Relaxed surfaces of Mo2MnB2 (P4/mbm)

Miller indices refer to the conventional cell with roughly a = 5.8 Å, c = 3.2 Å. A slab's termination, or an adsorbate's site, needn't be the most stable one. Unless it was free, the lattice is the bulk crystal's, which may come from another functional.

A (201) slab (40 B, 20 Mn and 40 Mo atoms), relaxed in r2SCAN+rVV10:
100
Lattice="10.3298 0 0 3.8492 9.6153 0 0 0 24.0764" pbc="T T F"
B 4.087 0.12 7.391
B 6.775 3.798 7.384
B 11.176 4.928 7.391
B 3.534 8.605 7.384
Mo 5.757 1.724 7.608
Mo 8.886 4.739 7.607
Mo 12.847 6.531 7.608
Mo 5.646 9.547 7.607
Mn 3.187 2.169 7.681
Mn 8.341 2.18 7.672
Mn 5.101 6.987 7.672
Mn 10.276 6.976 7.681
B 9.983 0.611 8.016
B 2.335 4.282 8.02
B 6.743 5.418 8.016
B 9.424 9.09 8.02
Mo 10.931 2.749 8.131
Mo 4.666 4.378 8.129
Mo 7.691 7.557 8.131
Mo 11.755 9.186 8.129
B 4.849 2.524 9.452
B 9.283 3.613 9.45
B 11.938 7.332 9.452
B 6.042 8.42 9.45
Mo 3.909 0.412 9.646
Mo 6.986 3.508 9.639
Mo 10.998 5.219 9.646
Mo 3.746 8.316 9.639
Mn 1.314 0.929 9.884
Mn 6.488 0.912 9.887
Mn 3.248 5.72 9.887
Mn 8.404 5.737 9.884
Mo 9.072 1.414 10.197
Mo 2.729 3.144 10.194
Mo 5.832 6.222 10.197
Mo 9.818 7.951 10.194
B 10.744 3.028 10.371
B 4.851 4.104 10.363
B 7.504 7.836 10.371
B 11.941 8.912 10.363
B 2.931 1.244 11.564
B 7.377 2.31 11.566
B 10.02 6.051 11.564
B 4.137 7.118 11.566
Mo 5.051 2.216 11.728
Mo 9.071 3.917 11.725
Mo 12.141 7.024 11.728
Mo 5.83 8.725 11.725
Mn 6.481 4.427 12.038
Mn 11.646 4.427 12.038
Mn 8.405 9.234 12.038
Mn 13.57 9.234 12.038
Mo 0.82 1.83 12.349
Mo 7.91 6.637 12.349
Mo 7.131 0.128 12.351
Mo 3.891 4.936 12.351
B 8.825 1.735 12.511
B 2.941 2.802 12.512
B 5.584 6.543 12.511
B 10.031 7.61 12.512
B 5.458 1.018 13.706
B 8.11 4.749 13.714
B 12.547 5.825 13.706
B 4.87 9.557 13.714
Mo 3.143 0.902 13.882
Mo 7.129 2.632 13.88
Mo 10.232 5.71 13.882
Mo 3.889 7.439 13.88
Mn 4.558 3.117 14.193
Mn 9.713 3.133 14.189
Mn 6.473 7.941 14.189
Mn 11.647 7.924 14.193
Mo 9.215 0.538 14.437
Mo 1.963 3.634 14.43
Mo 5.975 5.345 14.437
Mo 9.052 8.442 14.43
B 6.919 0.433 14.626
B 1.023 1.521 14.625
B 3.679 5.241 14.626
B 8.113 6.329 14.625
Mo 5.27 1.296 15.945
Mo 8.295 4.475 15.948
Mo 12.36 6.104 15.945
Mo 5.055 9.283 15.948
B 6.219 3.435 16.06
B 10.627 4.571 16.056
B 13.308 8.243 16.06
B 7.386 9.379 16.056
Mn 2.685 1.877 16.395
Mn 7.86 1.866 16.404
Mn 4.62 6.674 16.404
Mn 9.775 6.685 16.395
Mo 10.444 2.322 16.468
Mo 4.075 4.114 16.47
Mo 7.204 7.13 16.468
Mo 11.165 8.922 16.47
B 9.427 0.248 16.693
B 1.785 3.925 16.686
B 6.187 5.056 16.693
B 8.875 8.733 16.686

A (100) slab (16 B, 8 Mn and 16 Mo atoms), relaxed in r2SCAN+rVV10 with the first 16 atoms held:
40
Lattice="3.1528 0 0 0 11.5954 0 0 0 25.5228" pbc="T T F"
B 0 5.132 10.84
B 0 10.93 10.84
Mo 1.576 1.015 11.22
Mo 1.576 6.813 11.22
Mo 1.576 3.906 12.06
Mo 1.576 9.704 12.06
B 0 2.225 12.435
B 0 8.022 12.435
Mn 0 5.773 13.088
Mn 0 11.571 13.088
B 0 3.524 13.74
B 0 9.322 13.74
Mo 1.576 1.843 14.115
Mo 1.576 7.641 14.115
Mo 1.576 4.734 14.955
Mo 1.576 10.532 14.955
Mn 0 5.757 7.166
Mn 0 11.555 7.166
B 0 3.474 8.141
B 0 9.272 8.141
Mo 1.576 1.913 8.368
Mo 1.576 7.711 8.368
Mo 1.576 4.739 9.146
Mo 1.576 10.536 9.146
B 0 0.659 9.528
B 0 6.456 9.528
Mn 0 2.873 10.233
Mn 0 8.671 10.233
B 0 0.618 15.381
B 0 6.415 15.381
Mn 0 2.866 15.925
Mn 0 8.664 15.925
B 0 5.132 16.701
B 0 10.93 16.701
Mo 1.576 1.028 17.043
Mo 1.576 6.825 17.043
Mo 1.576 3.822 17.718
Mo 1.576 9.62 17.718
B 0 2.321 17.997
B 0 8.119 17.997

A (211) slab (48 B, 24 Mn and 48 Mo atoms), relaxed in r2SCAN+rVV10:
120
Lattice="8.8005 0 0 -3.3885 12.0385 0 0 0 26.5835" pbc="T T F"
Mn 3.819 1.187 7.303
B 0.696 3.501 8.008
B 3.435 9.494 8.04
Mo -1.114 4.835 8.099
Mo 1.595 10.83 8.093
Mn 7.655 2.204 8.207
B 3.789 4.951 8.155
Mn 1.569 8.19 8.224
B -2.331 10.949 8.156
Mo 1.271 1.18 8.34
B -0.665 11.392 8.327
B 5.44 5.381 8.447
Mo 3.999 7.211 8.359
B 5.801 0.868 8.515
Mo 5.192 3.147 8.495
Mo -0.944 9.157 8.494
B -0.267 6.875 8.606
Mo 1.628 5.553 8.694
Mo 4.323 11.571 8.68
Mn 2.689 3.232 9.044
Mn 5.376 9.289 9.161
Mo 3.817 0.899 9.948
Mo 6.526 6.937 9.855
B -0.324 5.656 9.987
B 2.371 11.678 9.977
B -0.078 1.062 10.103
B 2.631 7.086 10.107
Mo 0.23 3.382 10.246
Mn 6.566 4.331 10.287
Mo 2.915 9.399 10.258
Mn 0.444 10.342 10.268
Mo 4.066 5.241 10.412
Mo -2.029 11.265 10.406
B 1.649 1.551 10.505
B 4.355 7.578 10.509
Mo 6.543 1.69 10.641
B 4.606 3.012 10.618
B -1.483 9.039 10.617
Mo 0.451 7.709 10.658
Mn 1.577 5.387 11.269
Mn 4.277 11.411 11.268
Mo 2.699 3.085 11.914
B -1.483 7.78 11.942
Mo 5.402 9.109 11.916
B 4.621 1.765 11.952
B 7.6 3.229 12.06
B 1.498 9.254 12.071
Mo -0.902 5.539 12.23
Mo 1.803 11.554 12.231
Mn 2.709 0.464 12.296
Mn 5.42 6.483 12.28
Mo 0.222 1.393 12.37
Mo 2.929 7.413 12.368
B 0.521 3.712 12.515
B 3.226 9.734 12.52
B 3.5 5.175 12.633
B -2.595 11.194 12.625
Mo 5.427 3.84 12.652
Mo -0.672 9.858 12.654
Mn 6.543 1.536 13.289
Mn 0.445 7.56 13.295
Mo 1.562 5.255 13.931
Mo 4.272 11.276 13.929
B 3.488 3.92 13.95
B -2.606 9.939 13.958
B 6.467 5.383 14.068
B 0.374 11.4 14.063
Mo 4.059 1.682 14.216
Mo -2.034 7.702 14.214
Mn 1.568 2.612 14.304
Mn 4.28 8.631 14.287
Mo -0.91 3.556 14.353
Mo 1.797 9.58 14.353
B -0.611 5.866 14.523
B 2.102 11.879 14.513
B -0.329 1.315 14.641
B 2.367 7.33 14.632
Mo 4.29 6.01 14.669
Mo -1.802 12.025 14.667
Mn 5.411 3.708 15.314
Mn -0.677 9.723 15.315
Mo 6.538 1.386 15.926
Mo 0.445 7.405 15.942
B 8.472 0.056 15.967
B 2.382 6.083 15.965
B 2.633 1.517 16.075
B 5.34 7.544 16.079
Mo 2.923 3.854 16.172
Mo 5.629 9.869 16.177
Mn 0.423 4.764 16.296
Mo 6.758 5.713 16.337
Mn 3.156 10.792 16.316
Mo 0.685 11.735 16.326
B 4.357 2.009 16.477
B -1.734 8.033 16.48
B 7.313 3.439 16.596
Mo 3.171 8.197 16.635
B 1.229 9.456 16.607
Mo 0.463 2.158 16.728
Mn -1.776 11.844 17.422
Mn 4.299 5.863 17.539
Mo 5.361 3.542 17.889
Mo -0.723 9.563 17.903
B 7.255 2.22 17.978
B 1.548 3.714 18.136
Mo 1.796 5.948 18.089
B 1.187 8.227 18.068
Mo 4.544 11.977 18.089
Mo 2.989 1.884 18.224
Mo 5.717 7.915 18.244
B 4.265 9.741 18.255
Mn 5.419 0.905 18.359
B 3.199 4.144 18.429
Mn -0.667 6.891 18.377
B 5.931 10.185 18.427
Mo -0.698 4.26 18.484
Mo 2.005 10.303 18.49
B 0.165 11.64 18.543
B 6.292 5.594 18.575
Mn 3.17 7.908 19.28

A (110) slab (16 B, 8 Mn and 16 Mo atoms, net moment 0.9 μB), relaxed in r2SCAN+rVV10 with the first 18 atoms held:
40
Lattice="3.1528 0 0 0 8.2164 0 0 0 30.4091" pbc="T T F"
Mn 0 0 11.971
Mn 0 4.108 11.971
Mo 1.576 6.162 12.561
B 0 2.054 13.095
Mo 1.576 0.598 14.016
Mo 1.576 3.51 14.016
B 0 5.24 14.016
B 0 7.085 14.016
B 0 2.054 14.937
Mo 1.576 6.162 15.472
Mn 0 0 16.062
Mn 0 4.108 16.062
Mo 1.576 2.054 16.652
B 0 6.162 17.186
B 0 1.132 18.107
B 0 2.976 18.107
Mo 1.576 4.707 18.107
Mo 1.576 7.618 18.107
Mo 1.576 6.162 7.418
Mn 0 0.014 7.75
Mn 0 4.094 7.75
Mo 1.576 2.054 8.563
B 0 6.162 9.009
B 0 1.138 9.909
B 0 2.97 9.909
Mo 1.576 4.705 9.931
Mo 1.576 7.62 9.931
B 0 6.162 10.833
Mo 1.576 2.054 11.402
B 0 6.162 19.025
Mo 1.576 2.054 19.558
Mn 0 4.11 20.15
Mn 0 8.215 20.15
Mo 1.576 6.162 20.798
B 0 2.054 21.187
B 0 5.234 22.093
B 0 7.09 22.093
Mo 1.576 0.606 22.192
Mo 1.576 3.502 22.192
B 0 2.054 22.905

A (210) slab (32 B, 16 Mn and 32 Mo atoms), relaxed in r2SCAN+rVV10:
80
Lattice="3.1528 0 0 0 25.9716 0 0 0 24.9338" pbc="T T F"
Mn 0 0.07 7.135
B 0 2.32 7.837
B 0 5.566 7.822
B 0 18.542 7.815
B 0 15.323 7.902
Mo 1.576 3.955 8.124
Mo 1.576 16.926 8.13
Mn 0 9.108 8.437
Mn 0 22.079 8.403
Mo 1.576 24.282 8.563
Mo 1.576 6.853 8.691
Mo 1.576 11.254 8.651
Mo 1.576 19.831 8.676
Mo 1.576 1.232 9.042
Mo 1.576 14.197 9.017
B 0 2.89 9.505
B 0 15.88 9.54
B 0 12.551 9.57
B 0 25.542 9.574
Mn 0 5.17 9.934
Mn 0 18.154 9.928
B 0 23.803 10.126
B 0 10.821 10.162
B 0 20.48 10.245
B 0 7.506 10.265
Mo 1.576 9.182 10.704
Mo 1.576 22.151 10.673
Mo 1.576 3.417 11.1
Mo 1.576 16.391 11.1
Mn 0 1.278 11.174
Mn 0 14.26 11.162
Mo 1.576 12.153 11.311
Mo 1.576 25.125 11.282
Mo 1.576 6.413 11.628
Mo 1.576 19.387 11.623
B 0 8.087 12.017
B 0 21.073 11.994
B 0 4.769 12.178
B 0 17.756 12.171
Mn 0 10.381 12.481
Mn 0 23.356 12.452
B 0 2.996 12.755
B 0 15.981 12.763
B 0 12.664 12.94
B 0 25.65 12.916
Mo 1.576 1.353 13.306
Mo 1.576 14.35 13.311
Mo 1.576 21.584 13.623
Mo 1.576 8.612 13.652
Mo 1.576 4.349 13.834
Mn 0 6.487 13.76
Mo 1.576 17.346 13.834
Mn 0 19.477 13.772
Mo 1.576 24.555 14.23
Mo 1.576 11.586 14.26
B 0 0.26 14.669
B 0 13.257 14.689
B 0 9.934 14.808
B 0 22.916 14.772
Mn 0 2.596 15
Mn 0 15.583 15.006
B 0 4.876 15.429
B 0 8.195 15.36
B 0 17.857 15.394
B 0 21.186 15.363
Mo 1.576 6.534 15.891
Mo 1.576 19.54 15.917
Mo 1.576 0.913 16.243
Mo 1.576 13.906 16.257
Mo 1.576 22.483 16.283
Mo 1.576 9.455 16.371
Mn 0 11.658 16.53
Mn 0 24.629 16.497
Mo 1.576 3.81 16.81
Mo 1.576 16.811 16.804
B 0 18.414 17.032
B 0 2.199 17.112
B 0 5.446 17.096
B 0 15.195 17.119
Mn 0 7.695 17.799

A (221) slab (48 B, 24 Mn and 48 Mo atoms, net moment 3.2 μB), relaxed in r2SCAN+rVV10:
120
Lattice="8.2164 0 0 0 15.0329 0 0 0 25.0469" pbc="T T F"
B 2.054 0.684 7.388
Mo 0.627 2.505 7.57
Mo 3.481 2.505 7.57
B 2.054 4.124 7.602
Mo 2.054 13.423 8.044
Mo 6.162 5.785 8.064
Mn 0.03 7.594 8.144
Mn 4.078 7.594 8.144
Mn 4.124 0.042 8.168
Mn 8.2 0.042 8.168
B 5.288 3.729 8.208
B 7.037 3.729 8.208
B 1.195 11.332 8.307
B 2.913 11.332 8.307
Mo 6.162 1.704 8.703
Mo 2.054 9.24 8.748
Mo 0.587 5.068 9.046
Mo 3.521 5.068 9.046
B 6.162 10.846 9.033
B 6.162 14.419 9.036
B 2.054 3.245 9.14
B 2.054 6.92 9.123
Mo 4.681 12.606 9.114
Mo 7.643 12.606 9.114
Mo 2.054 1.002 9.646
Mo 6.162 8.518 9.614
Mn 4.177 10.145 9.701
Mn 8.147 10.145 9.701
Mn 0.005 2.64 9.991
Mn 4.103 2.64 9.991
B 5.249 6.409 9.971
B 7.075 6.409 9.971
B 1.132 13.923 9.991
B 2.977 13.923 9.991
Mo 6.162 4.272 10.375
Mo 2.054 11.801 10.384
B 2.054 5.922 10.685
B 6.162 13.44 10.681
Mo 4.71 0.2 10.813
Mo 7.615 0.2 10.813
Mo 0.602 7.715 10.809
Mo 3.506 7.715 10.809
B 6.162 2.043 10.926
B 2.054 9.558 10.893
Mo 2.054 3.664 11.339
Mo 6.162 11.167 11.296
Mn 0.009 5.291 11.647
Mn 4.099 5.291 11.647
B 5.241 9.052 11.62
B 7.084 9.052 11.62
Mn 4.122 12.801 11.644
Mn 8.202 12.801 11.644
B 1.126 1.526 11.705
B 2.983 1.526 11.705
Mo 6.162 6.938 12.03
Mo 2.054 14.44 12.051
B 6.162 1.031 12.427
B 2.054 8.545 12.413
Mo 0.583 10.364 12.464
Mo 3.525 10.364 12.464
Mo 4.692 2.861 12.583
Mo 7.633 2.861 12.583
B 6.162 4.68 12.634
B 2.054 12.193 12.62
Mo 2.054 6.286 13.017
Mo 6.162 13.817 12.996
B 5.234 11.699 13.342
B 7.091 11.699 13.342
Mn 0.014 0.424 13.402
Mn 4.094 0.424 13.402
B 1.132 4.172 13.427
B 2.976 4.172 13.427
Mn 4.117 7.934 13.4
Mn 8.207 7.934 13.4
Mo 6.162 9.56 13.708
Mo 2.054 2.058 13.751
B 2.054 11.182 14.121
B 6.162 3.667 14.154
Mo 4.71 5.51 14.238
Mo 7.614 5.51 14.238
Mo 0.602 13.025 14.234
Mo 3.507 13.025 14.234
B 6.162 7.302 14.362
B 2.054 14.818 14.366
Mo 6.162 1.423 14.663
Mo 2.054 8.953 14.672
B 1.141 6.816 15.076
B 2.967 6.816 15.076
Mn 4.113 10.585 15.055
Mn 8.211 10.585 15.055
B 5.24 14.335 15.056
B 7.085 14.335 15.056
Mn 0.069 3.08 15.346
Mn 4.039 3.08 15.346
Mo 2.054 4.707 15.433
Mo 6.162 12.223 15.401
Mo 0.573 0.619 15.933
Mo 3.535 0.619 15.933
B 6.162 6.304 15.924
B 6.162 9.98 15.907
B 2.054 2.378 16.014
Mo 4.696 8.157 16.001
Mo 7.629 8.157 16.001
B 2.054 13.839 16.011
Mo 6.162 3.985 16.299
Mo 2.054 11.521 16.344
B 5.304 1.893 16.74
B 7.021 1.893 16.74
B 1.18 9.496 16.839
B 2.929 9.496 16.839
Mn 4.138 5.631 16.903
Mn 8.186 5.631 16.903
Mn 0.016 13.182 16.879
Mn 4.092 13.182 16.879
Mo 2.054 7.44 16.983
Mo 6.162 14.835 17.003
B 6.162 9.1 17.445
Mo 4.735 10.72 17.477
Mo 7.589 10.72 17.477
B 6.162 12.54 17.659

A (310) slab (24 B, 12 Mn and 24 Mo atoms), relaxed in r2SCAN+rVV10:
60
Lattice="3.1528 0 0 0 18.357 0 0 0 24.7442" pbc="T T F"
Mo 1.576 4.036 7.514
B 0 16.556 7.533
Mn 0 1.845 7.606
Mo 1.576 7.028 7.636
Mn 0 11.003 7.64
B 0 8.575 7.857
B 0 13.328 8.005
Mo 1.576 14.998 8.066
Mo 1.576 17.965 8.192
B 0 5.466 8.262
B 0 3.786 9.06
Mo 1.576 9.424 9.244
Mo 1.576 12.418 9.356
B 0 0.491 9.647
B 0 14.136 9.58
Mn 0 7.327 9.664
Mn 0 16.472 9.673
Mo 1.576 2.218 9.839
Mo 1.576 5.253 10.028
B 0 10.886 10.167
B 0 9.251 10.974
Mo 1.576 14.902 11.085
Mo 1.576 17.967 11.164
B 0 1.32 11.295
Mn 0 3.641 11.412
B 0 5.999 11.541
Mn 0 12.803 11.48
Mo 1.576 7.711 11.75
Mo 1.576 10.712 11.884
B 0 16.409 11.954
B 0 14.743 12.79
Mo 1.576 2.083 12.86
Mo 1.576 5.084 12.994
B 0 6.795 13.203
Mn 0 9.154 13.332
Mn 0 18.348 13.264
B 0 11.475 13.449
Mo 1.576 13.185 13.579
Mo 1.576 16.25 13.658
B 0 3.543 13.769
B 0 1.908 14.577
Mo 1.576 7.542 14.716
Mo 1.576 10.576 14.905
Mn 0 5.468 15.08
B 0 12.304 15.097
Mn 0 14.68 15.071
B 0 17.015 15.164
Mo 1.576 0.376 15.388
Mo 1.576 3.371 15.5
B 0 9.009 15.684
B 0 7.329 16.483
Mo 1.576 13.186 16.551
Mo 1.576 16.154 16.678
B 0 17.824 16.739
B 0 4.219 16.887
Mn 0 1.791 17.104
Mo 1.576 5.766 17.108
Mn 0 10.95 17.138
Mo 1.576 8.759 17.23
B 0 14.595 17.211

A (301) slab (56 B, 28 Mn and 56 Mo atoms), relaxed in r2SCAN+rVV10:
140
Lattice="11.5954 0 0 5.7734 11.0939 0 0 0 26.1136" pbc="T T F"
Mn 0.112 0.177 7.193
Mo 15.587 9.276 7.525
Mo 9.764 9.258 7.556
B 5.108 7.277 7.653
B 10.896 7.27 7.659
Mn 8.706 6.962 8.025
Mn 14.496 6.977 8.027
B 8.082 10.64 7.95
B 13.919 10.6 8.005
Mo 6.775 8.834 8.128
Mo 12.544 8.853 8.137
Mo 4.707 5.094 8.309
Mo 10.513 5.091 8.314
B 3.593 3.072 8.466
B 9.398 3.081 8.46
B 6.489 6.547 8.452
B 12.281 6.56 8.473
Mn 5.777 2.702 8.811
Mn 11.581 2.677 8.789
Mo 7.716 4.611 8.94
Mo 13.516 4.617 8.94
Mo 3.878 0.81 9.019
Mo 9.683 0.812 8.987
B 10.939 9.945 9.242
B 16.748 9.934 9.247
B 2.225 2.385 9.308
B 8.026 2.376 9.294
Mo 6.851 0.35 9.649
Mo 1.078 0.373 9.693
Mn 8.7 9.525 9.793
Mn 14.499 9.52 9.812
Mo 4.77 7.683 9.88
Mo 10.567 7.681 9.887
B 3.555 5.733 10.065
B 9.349 5.728 10.063
B 6.446 9.234 10.318
B 12.23 9.236 10.322
Mo 7.651 7.24 10.534
Mo 13.445 7.242 10.529
Mn 5.804 5.365 10.579
Mn 11.601 5.36 10.582
Mo 3.937 3.489 10.689
Mo 9.738 3.48 10.68
B 5.153 1.527 10.834
B 10.952 1.519 10.832
B 8.053 5.033 11.14
B 13.849 5.037 11.14
Mo 6.848 3.048 11.321
Mo 12.642 3.051 11.322
Mn 2.911 1.176 11.372
Mn 8.696 1.165 11.362
Mo 10.556 10.396 11.464
Mo 16.362 10.397 11.467
B 9.339 8.398 11.685
B 15.138 8.397 11.69
B 6.47 0.847 11.919
B 0.669 0.851 11.939
Mn 5.807 8.066 12.248
Mn 11.603 8.062 12.248
Mo 7.663 9.956 12.19
Mo 13.458 9.954 12.184
Mo 3.927 6.177 12.305
Mo 9.726 6.175 12.302
B 5.165 4.201 12.508
B 10.962 4.2 12.507
B 8.047 7.718 12.787
B 13.844 7.715 12.788
Mo 6.833 5.749 13.014
Mo 12.635 5.748 13.013
Mo 4.786 1.973 13.1
Mo 10.58 1.974 13.1
Mn 2.91 3.862 13.06
Mn 8.71 3.861 13.054
B 3.573 0.005 13.327
B 9.372 0.007 13.326
B 6.455 3.521 13.606
B 12.253 3.522 13.607
Mo 1.894 1.547 13.812
Mo 7.693 1.546 13.809
Mo 9.73 8.86 13.924
Mo 15.531 8.862 13.93
Mn 5.79 10.754 13.866
Mn 11.586 10.75 13.865
B 5.15 6.875 14.195
B 10.95 6.871 14.175
B 8.055 10.418 14.429
B 13.851 10.419 14.424
Mo 6.837 8.42 14.65
Mo 12.627 8.419 14.647
Mn 8.708 6.546 14.742
Mo 4.772 4.674 14.793
Mo 10.574 4.671 14.792
Mn 14.519 6.557 14.752
B 3.567 2.689 14.974
B 9.366 2.685 14.974
B 6.467 6.196 15.28
B 12.263 6.204 15.282
Mo 7.683 4.233 15.425
Mo 13.477 4.242 15.434
Mn 5.816 2.357 15.535
Mn 11.614 2.362 15.531
Mo 3.969 0.482 15.58
Mo 9.771 0.48 15.585
B 5.163 9.581 15.791
B 10.947 9.582 15.796
B 8.065 1.99 16.049
B 2.271 1.994 16.051
Mo 1.053 0.041 16.227
Mo 6.85 0.039 16.234
Mn 8.693 9.292 16.321
Mn 14.49 9.296 16.302
Mo 10.542 7.349 16.421
Mo 4.768 7.372 16.464
B 3.594 5.346 16.82
B 9.394 5.337 16.805
B 6.455 8.871 16.871
B 12.241 8.883 16.867
Mo 7.742 6.912 17.095
Mo 13.532 6.91 17.127
Mo 3.904 3.111 17.174
Mo 9.699 3.105 17.174
Mn 5.843 5.021 17.304
Mn 11.635 5.045 17.325
B 10.934 1.162 17.641
B 8.026 4.65 17.648
B 5.131 1.175 17.661
B 13.817 4.641 17.654
Mo 6.913 2.628 17.805
Mo 12.702 2.631 17.8
Mo 10.618 9.982 17.986
Mo 16.444 9.963 17.977
Mn 8.72 0.745 18.087
Mn 2.913 0.76 18.089
B 15.069 8.215 18.109
B 9.312 8.177 18.163
B 6.512 0.445 18.461
B 0.724 0.452 18.455
Mo 13.402 9.54 18.589
Mo 7.629 9.558 18.558
Mn 11.508 7.545 18.921

A (111) slab (40 B, 20 Mn and 40 Mo atoms), relaxed in r2SCAN+rVV10 with the first 40 atoms held:
100
Lattice="8.2164 0 0 0 10.3298 0 0 0 26.8642" pbc="T T F"
Mo 4.707 1.267 11.396
Mo 7.618 1.267 11.396
Mn 0 3.849 11.396
Mn 4.108 3.849 11.396
Mo 0.598 6.432 11.396
Mo 3.51 6.432 11.396
Mn 0 9.014 11.396
Mn 4.108 9.014 11.396
B 6.162 2.958 12.082
B 2.054 8.123 12.082
Mo 2.054 0.114 12.285
Mo 6.162 5.279 12.285
B 1.132 2.229 12.645
B 2.976 2.229 12.645
B 5.24 7.394 12.645
B 7.085 7.394 12.645
Mo 2.054 4.344 13.005
Mo 6.162 9.509 13.005
B 6.162 1.5 13.207
B 2.054 6.665 13.207
Mn 0 0.609 13.893
Mn 4.108 0.609 13.893
Mo 4.707 3.191 13.893
Mo 7.618 3.191 13.893
Mn 0 5.774 13.893
Mn 4.108 5.774 13.893
Mo 0.598 8.356 13.893
Mo 3.51 8.356 13.893
B 6.162 4.883 14.58
B 2.054 10.048 14.58
Mo 2.054 2.038 14.782
Mo 6.162 7.203 14.782
B 1.132 4.154 15.142
B 2.976 4.154 15.142
B 5.24 9.318 15.142
B 7.085 9.318 15.142
Mo 6.162 1.104 15.502
Mo 2.054 6.269 15.502
B 6.162 3.424 15.704
B 2.054 8.589 15.704
Mo 6.162 1.517 7.484
Mo 2.054 6.682 7.484
B 5.294 3.528 7.771
B 7.031 3.528 7.771
B 1.186 8.693 7.771
B 2.922 8.693 7.771
Mo 2.054 0.451 8.155
Mo 6.162 5.616 8.155
B 2.054 2.822 8.3
B 6.162 7.987 8.3
Mn 0.044 1.991 8.774
Mn 4.064 1.991 8.774
Mn 4.152 7.156 8.774
Mn 8.172 7.156 8.774
Mo 0.589 4.511 8.916
Mo 3.519 4.511 8.916
Mo 4.697 9.676 8.916
Mo 7.627 9.676 8.916
B 6.162 1.044 9.587
B 2.054 6.209 9.587
Mo 6.162 3.335 9.872
Mo 2.054 8.5 9.872
B 1.13 0.319 10.16
B 2.978 0.319 10.16
B 5.238 5.484 10.16
B 7.086 5.484 10.16
Mo 2.054 2.423 10.553
Mo 6.162 7.588 10.553
B 2.054 4.75 10.712
B 6.162 9.915 10.712
Mn 0.004 2.527 16.388
Mn 4.105 2.527 16.388
Mo 4.697 5.117 16.392
Mo 7.628 5.117 16.392
Mn 4.112 7.692 16.388
Mn 8.213 7.692 16.388
Mo 0.589 10.282 16.392
Mo 3.52 10.282 16.392
B 2.054 1.578 17.042
B 6.162 6.743 17.042
Mo 2.054 3.96 17.246
Mo 6.162 9.125 17.246
B 5.274 0.929 17.701
B 7.051 0.929 17.701
B 1.165 6.094 17.701
B 2.943 6.094 17.701
Mo 6.162 3.008 17.931
Mo 2.054 8.172 17.931
B 2.054 0.126 18.339
B 6.162 5.291 18.339
Mo 0.636 1.879 18.724
Mo 3.473 1.879 18.724
Mo 4.744 7.044 18.724
Mo 7.581 7.044 18.724
Mn 0.079 4.461 19.005
Mn 4.029 4.461 19.005
Mn 4.187 9.626 19.005
Mn 8.138 9.626 19.005
B 2.054 3.359 19.419
B 6.162 8.524 19.419
